Relaxed structures: Immm Rb2PtS2(001) on Pm-3m CsHgF3(100)

4 cells of Rb2PtS2(001) on 5 of CsHgF3(100), with [2-10] along [012]; the film is strained by −0.4% and −0.7% in the plane and +0.4% along its normal. The learned potential PET-MAD placed the film on the substrate, for up to three pairs of terminations. DFT then relaxed up to 6 Å on each side of the interface, with the rest of the substrate held and the rest of the film rigid, and the same atoms of each slab alone.

The interface (25 Cs, 75 F, 25 Hg, 20 Pt, 40 Rb and 40 S atoms), relaxed in r2SCAN+rVV10:
225
Lattice="4.5725 9.145 0 -9.145 4.5725 0 0 0 60.48" pbc="T T F"
F -2.294 2.288 6.857
F -6.866 6.86 6.857
F -2.294 6.86 6.857
F 2.279 6.86 6.857
F -2.294 11.433 6.857
Cs -4.578 4.571 7.068
Cs -0.005 4.571 7.068
Cs -4.578 9.143 7.068
Cs -0.005 9.143 7.068
Cs 4.567 9.143 7.068
Hg -2.289 2.289 9.101
Hg -6.861 6.862 9.101
Hg -2.289 6.862 9.101
Hg 2.284 6.862 9.101
Hg -2.289 11.434 9.101
F -0.003 2.275 9.151
F -6.866 4.574 9.153
F -2.294 4.574 9.153
F 2.279 4.573 9.153
F -4.575 6.847 9.151
F -0.003 6.847 9.151
F -2.294 9.146 9.153
F 2.279 9.146 9.153
F -4.575 11.42 9.151
F -0.003 11.42 9.151
F -2.288 2.283 11.392
Cs -4.576 4.569 11.441
Cs -0.004 4.569 11.441
F -6.861 6.855 11.392
F -2.288 6.855 11.392
F 2.284 6.855 11.392
Cs -4.576 9.142 11.441
Cs -0.004 9.142 11.441
Cs 4.569 9.142 11.441
F -2.288 11.428 11.392
F -4.573 2.286 13.679
Hg -2.286 2.286 13.679
F 0 2.286 13.679
F -6.859 4.572 13.679
F -2.286 4.572 13.679
F 2.286 4.572 13.679
Hg -6.859 6.859 13.679
F -4.572 6.859 13.679
Hg -2.286 6.859 13.679
F 0 6.859 13.679
Hg 2.286 6.859 13.679
F -2.286 9.145 13.679
F 2.286 9.145 13.679
F -4.572 11.431 13.679
Hg -2.286 11.431 13.679
Cs 0 0 15.965
F -2.286 2.286 15.965
Cs -4.572 4.572 15.965
Cs 0 4.572 15.965
F -6.859 6.859 15.965
F -2.286 6.859 15.965
F 2.286 6.859 15.965
Cs -4.572 9.145 15.965
Cs 0 9.145 15.965
F -2.286 11.431 15.965
F -4.573 2.286 18.251
Hg -2.286 2.286 18.251
F 0 2.286 18.251
F -6.859 4.572 18.251
F -2.286 4.572 18.251
F 2.286 4.572 18.251
Hg -6.859 6.859 18.251
F -4.572 6.859 18.251
Hg -2.286 6.859 18.251
F 0 6.859 18.251
Hg 2.286 6.859 18.251
F -2.286 9.145 18.251
F 2.286 9.145 18.251
F -4.572 11.431 18.251
Hg -2.286 11.431 18.251
Cs 0 0 20.538
F -2.286 2.286 20.538
Cs -4.572 4.572 20.538
Cs 0 4.572 20.538
F -6.859 6.859 20.538
F -2.286 6.859 20.538
F 2.286 6.859 20.538
Cs -4.572 9.145 20.538
Cs 0 9.145 20.538
F -2.286 11.431 20.538
F -4.573 2.286 22.824
Hg -2.286 2.286 22.824
F 0 2.286 22.824
F -6.859 4.572 22.824
F -2.286 4.572 22.824
F 2.286 4.572 22.824
Hg -6.859 6.859 22.824
F -4.572 6.859 22.824
Hg -2.286 6.859 22.824
F 0 6.859 22.824
Hg 2.286 6.859 22.824
F -2.286 9.145 22.824
F 2.286 9.145 22.824
F -4.572 11.431 22.824
Hg -2.286 11.431 22.824
Cs -4.618 4.711 24.866
Cs 0.041 9.003 24.92
F -2.35 2.291 25.099
Cs -0.023 4.468 25.073
F -2.271 6.819 25.087
F -6.812 6.991 25.127
Cs -4.53 9.212 25.083
Cs -0.074 0.076 25.237
F 2.237 6.804 25.152
F -2.099 11.302 25.155
F -6.824 4.534 27.16
Hg -3.594 2.453 27.312
Hg -1.837 11.408 27.346
F -2.222 4.622 27.421
Hg -2.242 6.71 27.392
F -4.403 11.343 27.41
Hg -6.676 6.815 27.483
Hg 2.413 6.807 27.491
F -4.603 7.154 27.524
F -2.164 8.811 27.461
F 0.401 2.074 27.767
F 0.092 6.664 27.791
F 2.393 8.922 27.79
F -6.774 9.235 27.825
Rb -0.144 4.255 29.281
Rb -0.03 9.042 29.318
F -2.227 11.026 29.388
Rb -4.128 13.399 29.414
Rb -4.312 9.31 29.467
S 0.989 2.006 32.14
S 2.711 6.386 32.06
S -5.314 7.497 32.099
S -4.199 4.074 32.156
Pt 1.864 4.19 32.171
Pt -6.169 5.319 32.178
S 1.542 9.817 32.186
S -0.121 5.441 32.312
Pt 0.718 7.621 32.263
S -1.294 8.852 32.34
Pt -0.459 11.051 32.272
S -2.441 12.292 32.297
Rb -1.605 3.038 33.902
Rb -2.767 6.451 33.901
Rb 4.1 8.763 33.923
Rb -3.912 9.893 33.932
Rb -5.577 3.616 35.234
Rb 1.298 5.904 35.22
Rb -6.737 7.036 35.174
Rb 0.139 9.333 35.245
Pt -1.007 1.327 37.051
S -3.032 2.556 37.052
S -0.128 3.529 37.053
S -8.13 4.672 37.053
Pt -2.15 4.757 37.051
S -4.175 5.985 37.052
S -1.271 6.958 37.053
Pt -3.293 8.186 37.051
S 2.684 8.272 37.052
S -5.318 9.415 37.052
S -2.414 10.387 37.053
Pt -4.437 11.616 37.051
Rb -5.581 3.616 38.941
Rb 1.278 5.902 38.941
Rb -6.724 7.045 38.941
Rb 0.135 9.331 38.941
Rb -1.58 3.044 40.08
Rb -2.723 6.473 40.08
Rb 4.136 8.759 40.08
Rb -3.866 9.902 40.08
S 0.969 1.984 41.969
S -4.129 4.1 41.97
Pt 1.851 4.185 41.968
Pt -6.151 5.328 41.968
S -0.174 5.414 41.969
S 2.73 6.386 41.97
S -5.272 7.529 41.97
Pt 0.708 7.614 41.968
S -1.317 8.843 41.969
S 1.587 9.816 41.97
Pt -0.436 11.044 41.968
S -2.46 12.273 41.969
Rb -1.58 3.044 43.857
Rb -2.723 6.473 43.857
Rb 4.136 8.76 43.857
Rb -3.866 9.903 43.857
Rb -5.581 3.615 44.997
Rb 1.278 5.901 44.997
Rb -6.724 7.045 44.997
Rb 0.135 9.331 44.997
Pt -1.007 1.327 46.884
S -3.032 2.556 46.885
S -0.128 3.529 46.886
S -8.13 4.672 46.886
Pt -2.15 4.757 46.884
S -4.175 5.985 46.885
S -1.271 6.958 46.886
Pt -3.293 8.186 46.884
S 2.684 8.272 46.885
S -5.318 9.415 46.885
S -2.414 10.387 46.886
Pt -4.437 11.616 46.884
Rb -5.581 3.617 48.793
Rb 1.278 5.903 48.793
Rb -6.724 7.046 48.793
Rb 0.135 9.333 48.793
Rb -1.588 3.048 49.87
Rb -2.731 6.477 49.87
Rb 4.128 8.763 49.87
Rb -3.874 9.906 49.87
S 0.966 1.994 51.825
S -4.137 4.106 51.835
Pt 1.844 4.192 51.827
Pt -6.157 5.335 51.827
S -0.177 5.423 51.825
S 2.722 6.392 51.835
S -5.28 7.535 51.835
Pt 0.701 7.621 51.827
S -1.32 8.852 51.825
S 1.579 9.822 51.835
Pt -0.442 11.051 51.827
S -2.464 12.282 51.825
Rb -1.579 3.056 53.513
Rb -2.722 6.485 53.513
Rb 4.137 8.772 53.513
Rb -3.865 9.915 53.513

The strained slab of Immm Rb2PtS2(001) alone (20 Pt, 40 Rb and 40 S atoms), relaxed in r2SCAN+rVV10:
100
Lattice="4.5725 9.145 0 -9.145 4.5725 0 0 0 38.4" pbc="T T F"
Rb -1.582 3.038 7.692
Rb -2.73 6.467 7.691
Rb 4.129 8.753 7.692
Rb -3.869 9.896 7.692
S 0.967 1.98 9.338
S -4.138 4.089 9.333
Pt 1.843 4.178 9.318
Pt -6.158 5.321 9.318
S -0.177 5.411 9.337
S 2.721 6.375 9.334
S -5.282 7.52 9.334
Pt 0.701 7.608 9.318
S -1.319 8.839 9.338
S 1.577 9.806 9.334
Pt -0.444 11.037 9.318
S -2.464 12.27 9.336
Rb -1.582 3.035 11.3
Rb -2.731 6.461 11.3
Rb 4.128 8.747 11.3
Rb -3.867 9.893 11.3
Rb -5.582 3.597 12.354
Rb 1.276 5.885 12.355
Rb -6.726 7.029 12.356
Rb 0.135 9.314 12.356
Pt -1.008 1.309 14.277
S -3.032 2.538 14.279
S -0.128 3.511 14.28
S -8.13 4.654 14.28
Pt -2.151 4.739 14.277
S -4.175 5.967 14.279
S -1.271 6.94 14.28
Pt -3.294 8.168 14.277
S 2.683 8.254 14.279
S -5.318 9.397 14.279
S -2.414 10.37 14.28
Pt -4.437 11.598 14.277
Rb -5.582 3.598 16.167
Rb 1.277 5.884 16.167
Rb -6.725 7.027 16.167
Rb 0.134 9.313 16.167
Rb -1.58 3.026 17.307
Rb -2.723 6.455 17.307
Rb 4.135 8.741 17.307
Rb -3.867 9.885 17.307
S 0.969 1.966 19.195
S -4.129 4.082 19.196
Pt 1.85 4.167 19.194
Pt -6.152 5.31 19.194
S -0.174 5.396 19.195
S 2.73 6.369 19.196
S -5.272 7.512 19.196
Pt 0.707 7.597 19.194
S -1.317 8.825 19.195
S 1.587 9.798 19.196
Pt -0.436 11.026 19.194
S -2.461 12.255 19.195
Rb -1.581 3.026 21.084
Rb -2.724 6.455 21.084
Rb 4.135 8.742 21.084
Rb -3.867 9.885 21.084
Rb -5.581 3.597 22.224
Rb 1.277 5.884 22.224
Rb -6.724 7.027 22.224
Rb 0.134 9.313 22.224
Pt -1.008 1.309 24.111
S -3.032 2.538 24.112
S -0.128 3.511 24.113
S -8.13 4.654 24.113
Pt -2.151 4.739 24.111
S -4.175 5.967 24.112
S -1.271 6.94 24.113
Pt -3.294 8.168 24.111
S 2.683 8.254 24.112
S -5.318 9.397 24.112
S -2.414 10.37 24.113
Pt -4.437 11.598 24.111
Rb -5.581 3.599 26.02
Rb 1.278 5.885 26.02
Rb -6.724 7.029 26.02
Rb 0.134 9.315 26.02
Rb -1.588 3.03 27.097
Rb -2.731 6.459 27.097
Rb 4.128 8.745 27.097
Rb -3.874 9.889 27.097
S 0.966 1.976 29.052
S -4.137 4.088 29.062
Pt 1.844 4.174 29.054
Pt -6.158 5.317 29.054
S -0.178 5.405 29.052
S 2.722 6.374 29.062
S -5.28 7.518 29.062
Pt 0.701 7.603 29.054
S -1.321 8.835 29.052
S 1.579 9.804 29.062
Pt -0.442 11.033 29.054
S -2.464 12.264 29.052
Rb -1.579 3.038 30.739
Rb -2.723 6.468 30.739
Rb 4.136 8.754 30.739
Rb -3.866 9.897 30.739

The interface (25 Cs, 75 F, 25 Hg, 20 Pt, 40 Rb and 40 S atoms), relaxed in r2SCAN+rVV10:
225
Lattice="4.5725 9.145 0 -9.145 4.5725 0 0 0 60.48" pbc="T T F"
Hg -2.29 2.286 7.165
F -0.002 2.28 7.183
F -6.864 4.573 7.177
F -2.292 4.573 7.177
F 2.281 4.573 7.177
Hg -6.863 6.859 7.165
F -4.574 6.853 7.183
Hg -2.29 6.859 7.165
F -0.002 6.853 7.183
Hg 2.282 6.859 7.165
F -2.292 9.145 7.177
F 2.281 9.145 7.177
F -4.574 11.425 7.183
Hg -2.29 11.431 7.165
F -0.002 11.425 7.183
Cs -4.576 4.569 9.42
Cs -0.004 4.569 9.42
Cs -4.576 9.142 9.42
Cs -0.004 9.142 9.42
Cs 4.569 9.142 9.42
F -2.288 2.281 9.485
F -6.861 6.853 9.485
F -2.288 6.853 9.485
F 2.284 6.853 9.485
F -2.288 11.426 9.485
F -4.573 2.286 11.758
Hg -2.286 2.286 11.758
F 0 2.286 11.758
F -6.859 4.572 11.758
F -2.286 4.572 11.758
F 2.286 4.572 11.758
Hg -6.859 6.859 11.758
F -4.572 6.859 11.758
Hg -2.286 6.859 11.758
F 0 6.859 11.758
Hg 2.286 6.859 11.758
F -2.286 9.145 11.758
F 2.286 9.145 11.758
F -4.572 11.431 11.758
Hg -2.286 11.431 11.758
Cs 0 0 14.044
F -2.286 2.286 14.044
Cs -4.572 4.572 14.044
Cs 0 4.572 14.044
F -6.859 6.859 14.044
F -2.286 6.859 14.044
F 2.286 6.859 14.044
Cs -4.572 9.145 14.044
Cs 0 9.145 14.044
F -2.286 11.431 14.044
F -4.573 2.286 16.33
Hg -2.286 2.286 16.33
F 0 2.286 16.33
F -6.859 4.572 16.33
F -2.286 4.572 16.33
F 2.286 4.572 16.33
Hg -6.859 6.859 16.33
F -4.572 6.859 16.33
Hg -2.286 6.859 16.33
F 0 6.859 16.33
Hg 2.286 6.859 16.33
F -2.286 9.145 16.33
F 2.286 9.145 16.33
F -4.572 11.431 16.33
Hg -2.286 11.431 16.33
Cs 0 0 18.616
F -2.286 2.286 18.616
Cs -4.572 4.572 18.616
Cs 0 4.572 18.616
F -6.859 6.859 18.616
F -2.286 6.859 18.616
F 2.286 6.859 18.616
Cs -4.572 9.145 18.616
Cs 0 9.145 18.616
F -2.286 11.431 18.616
F -4.573 2.286 20.903
Hg -2.286 2.286 20.903
F 0 2.286 20.903
F -6.859 4.572 20.903
F -2.286 4.572 20.903
F 2.286 4.572 20.903
Hg -6.859 6.859 20.903
F -4.572 6.859 20.903
Hg -2.286 6.859 20.903
F 0 6.859 20.903
Hg 2.286 6.859 20.903
F -2.286 9.145 20.903
F 2.286 9.145 20.903
F -4.572 11.431 20.903
Hg -2.286 11.431 20.903
Cs -4.546 4.563 23.041
Cs -4.593 9.15 23.038
Cs 0.005 4.567 23.141
Cs 0.042 9.133 23.109
Cs 4.538 9.158 23.106
F -2.189 6.755 23.23
F -6.94 6.948 23.223
F -2.274 11.424 23.174
F -2.217 2.287 23.255
F 2.214 6.862 23.251
F -4.559 6.844 25.217
F -6.902 4.628 25.316
F -2.213 9.073 25.319
Hg -2.278 11.423 25.349
F 0.046 11.37 25.405
F -4.604 11.492 25.367
Hg -2.264 6.766 25.493
Hg -6.851 6.935 25.483
Hg -2.241 2.226 25.601
F 2.182 4.656 25.636
Hg 2.258 6.914 25.594
F 2.288 9.141 25.632
F -2.156 4.48 25.704
F 0.032 2.316 25.851
F -0.006 6.817 25.9
Cs -4.435 9.187 27.138
Cs -4.71 4.525 27.173
Cs -8.795 4.54 27.605
Cs -0.34 9.176 27.639
F -2.293 11.422 27.556
F -2.746 6.773 27.76
F -6.386 6.962 27.755
Cs 0.055 4.553 27.874
F -2.507 2.018 28.01
F 2.589 7.068 28.001
Rb -4.519 6.861 29.946
Rb 2.327 9.127 29.996
Rb -3.231 3.377 30.172
Rb -5.768 10.337 30.183
S -5.91 4.469 31.799
Pt -7.916 5.711 31.848
S -3.096 9.235 31.804
S -0.214 10.184 31.827
Pt -2.22 11.425 31.807
S -4.223 12.672 31.819
S -0.777 2.359 31.908
Pt 0.066 4.565 31.883
S -1.948 5.803 31.888
S 0.914 6.769 31.919
S -7.062 7.907 31.894
Pt -1.09 7.996 31.851
Rb -4.503 6.851 33.738
Rb -3.372 3.42 33.781
Rb 2.357 9.139 33.76
Rb -5.628 10.285 33.784
Rb 0.649 2.85 34.902
Rb -7.354 3.994 34.855
Rb -0.508 6.278 34.903
Rb -1.648 9.707 34.858
S -0.763 0.478 36.779
Pt -2.785 1.706 36.777
S -4.81 2.935 36.778
S -1.906 3.907 36.779
Pt -3.928 5.136 36.777
S 2.049 5.221 36.778
S -5.953 6.364 36.778
S -3.049 7.337 36.779
Pt 2.93 7.422 36.777
Pt -5.072 8.565 36.777
S 0.906 8.65 36.778
S -4.192 10.766 36.779
Rb 0.643 2.851 38.666
Rb -7.359 3.994 38.666
Rb -0.5 6.281 38.666
Rb -1.644 9.71 38.666
Rb -3.358 3.423 39.806
Rb -4.501 6.852 39.806
Rb 2.357 9.138 39.806
Rb -5.644 10.281 39.806
S -0.809 2.363 41.695
S -5.907 4.479 41.695
Pt 0.073 4.564 41.693
Pt -7.929 5.707 41.693
S -1.952 5.793 41.695
S 0.952 6.765 41.695
S -7.05 7.908 41.695
Pt -1.071 7.993 41.693
S -3.095 9.222 41.695
S -0.191 10.195 41.695
Pt -2.214 11.423 41.693
S -4.238 12.651 41.695
Rb -3.358 3.423 43.583
Rb -4.501 6.852 43.583
Rb 2.357 9.138 43.583
Rb -5.645 10.282 43.583
Rb 0.643 2.851 44.723
Rb -7.359 3.994 44.723
Rb -0.5 6.28 44.723
Rb -1.643 9.71 44.723
S -0.763 0.478 46.612
Pt -2.785 1.706 46.61
S -4.81 2.935 46.611
S -1.906 3.907 46.612
Pt -3.928 5.136 46.61
S 2.049 5.221 46.611
S -5.953 6.364 46.611
S -3.049 7.337 46.612
Pt 2.93 7.422 46.61
Pt -5.072 8.565 46.61
S 0.906 8.65 46.611
S -4.192 10.766 46.612
Rb 0.643 2.853 48.519
Rb -7.359 3.996 48.519
Rb -0.5 6.282 48.519
Rb -1.643 9.712 48.519
Rb -3.366 3.426 49.596
Rb -4.509 6.856 49.596
Rb 2.35 9.142 49.596
Rb -5.652 10.285 49.596
S -0.812 2.373 51.551
S -5.915 4.485 51.561
Pt 0.066 4.571 51.553
Pt -7.936 5.714 51.553
S -1.955 5.802 51.551
S 0.944 6.771 51.561
S -7.058 7.914 51.561
Pt -1.077 8 51.553
S -3.099 9.231 51.551
S -0.199 10.2 51.561
Pt -2.22 11.43 51.553
S -4.242 12.661 51.551
Rb -3.357 3.435 53.238
Rb -4.5 6.864 53.238
Rb 2.359 9.151 53.238
Rb -5.643 10.294 53.238
